Relaxed surfaces of YSc5N6 (C2/m)

Miller indices refer to the conventional cell with roughly a = 5.6 Å, b = 9.7 Å, c = 5.6 Å, beta = 109.5°. A slab's termination, or an adsorbate's site, needn't be the most stable one. Unless it was free, the lattice is the bulk crystal's, which may come from another functional.

A (131) slab (30 N, 25 Sc and 5 Y atoms), relaxed in r2SCAN:
60
Lattice="7.2269 0 0 -2.8833 8.6734 0 0 0 24.563" pbc="T T F"
Y 0.014 7.224 7.595
N 6.486 2.167 7.722
Sc 7.192 0.003 7.803
N 2.157 0.783 7.779
Sc 4.338 1.479 7.808
Sc 1.471 2.893 7.799
N 3.633 3.604 7.815
Sc 5.774 4.307 7.81
N 0.743 4.99 7.788
Sc 2.942 5.752 7.814
N 5.013 6.469 7.775
N 2.235 7.978 7.79
N 2.892 5.777 9.936
Sc 2.191 0.704 9.984
N 4.29 1.422 9.985
Y -0.707 2.166 10.026
N 1.51 2.916 10.003
Sc 3.608 3.604 10.004
N -1.452 4.389 9.988
Sc 0.725 5.071 9.969
Sc -2.136 6.506 9.977
N 0.021 7.218 9.992
Sc 2.161 7.939 9.973
N 4.362 8.61 9.986
N 2.165 0.718 12.212
Sc -0.005 7.212 12.25
Sc 4.345 1.441 12.281
Sc 1.458 2.892 12.282
N 3.639 3.548 12.289
Sc -1.416 4.342 12.313
N 0.674 5.03 12.278
Y 2.903 5.777 12.281
N -2.095 6.524 12.284
N 2.167 8.006 12.274
Sc -2.879 8.662 12.281
N -0.703 2.164 12.351
Y 2.17 0.715 14.537
N 4.399 1.46 14.578
Sc 6.498 2.177 14.579
N 1.444 2.944 14.577
Sc 3.645 3.616 14.59
N 5.785 4.336 14.571
Sc 0.715 5.049 14.586
N 2.914 5.777 14.627
Sc -2.146 6.483 14.594
N 0.031 7.166 14.575
Sc 2.197 7.951 14.559
N 4.296 8.639 14.56
Sc 2.864 5.803 16.749
N 2.173 7.95 16.748
N 2.203 0.715 16.841
Sc 4.352 1.403 16.755
N -0.695 2.098 16.784
Sc 1.497 2.878 16.76
N 3.571 3.577 16.773
N 0.793 5.085 16.788
N -2.164 6.565 16.775
Sc 0.032 7.248 16.753
Sc 4.335 8.661 16.764
Y -1.435 4.33 16.968

A (10-1) slab (30 N, 25 Sc and 5 Y atoms), relaxed in r2SCAN:
60
Lattice="6.4638 0 0 0 9.7014 0 0 0 24.5642" pbc="T T F"
Y 4.842 4.851 7.608
N 3.251 0 7.718
N 6.444 0 7.817
Sc 1.602 1.63 7.801
Sc 4.857 1.58 7.805
N 0.035 3.186 7.779
N 3.183 3.191 7.795
Sc 1.612 4.851 7.824
N 0.035 6.515 7.779
N 3.183 6.511 7.795
Sc 1.602 8.072 7.801
Sc 4.857 8.122 7.805
N 1.617 4.851 9.929
Sc 0.001 0 10.009
Y 3.221 0 10.022
N 1.57 1.66 10.003
N 4.879 1.662 9.983
Sc 3.244 3.246 9.977
Sc 6.444 3.226 9.981
N 4.836 4.851 10.003
Sc 3.244 6.455 9.977
Sc 6.444 6.475 9.981
N 1.57 8.041 10.003
N 4.879 8.04 9.983
N 0 0 12.213
Sc 1.609 1.628 12.282
Sc 4.84 1.646 12.282
N 3.267 3.193 12.274
N 6.414 3.193 12.29
Y 1.609 4.851 12.282
Sc 4.84 4.851 12.282
N 3.267 6.509 12.274
N 6.414 6.509 12.29
Sc 1.609 8.073 12.282
Sc 4.84 8.056 12.282
N 3.217 0 12.351
Y 6.46 0 14.542
Sc 3.216 0 14.555
N 1.647 1.66 14.561
N 4.802 1.662 14.581
Sc 3.237 3.226 14.583
Sc 6.437 3.246 14.587
N 1.6 4.851 14.635
N 4.845 4.851 14.562
Sc 3.237 6.475 14.583
Sc 6.437 6.455 14.587
N 1.647 8.041 14.561
N 4.802 8.04 14.581
N 3.237 0 16.747
Sc 1.605 4.851 16.74
N 6.43 0 16.846
Sc 1.615 1.63 16.763
Sc 4.824 1.58 16.759
N 0.035 3.191 16.769
N 3.182 3.186 16.785
N 0.035 6.511 16.769
N 3.182 6.515 16.785
Sc 1.615 8.072 16.763
Sc 4.824 8.122 16.759
Y 4.839 4.851 16.957
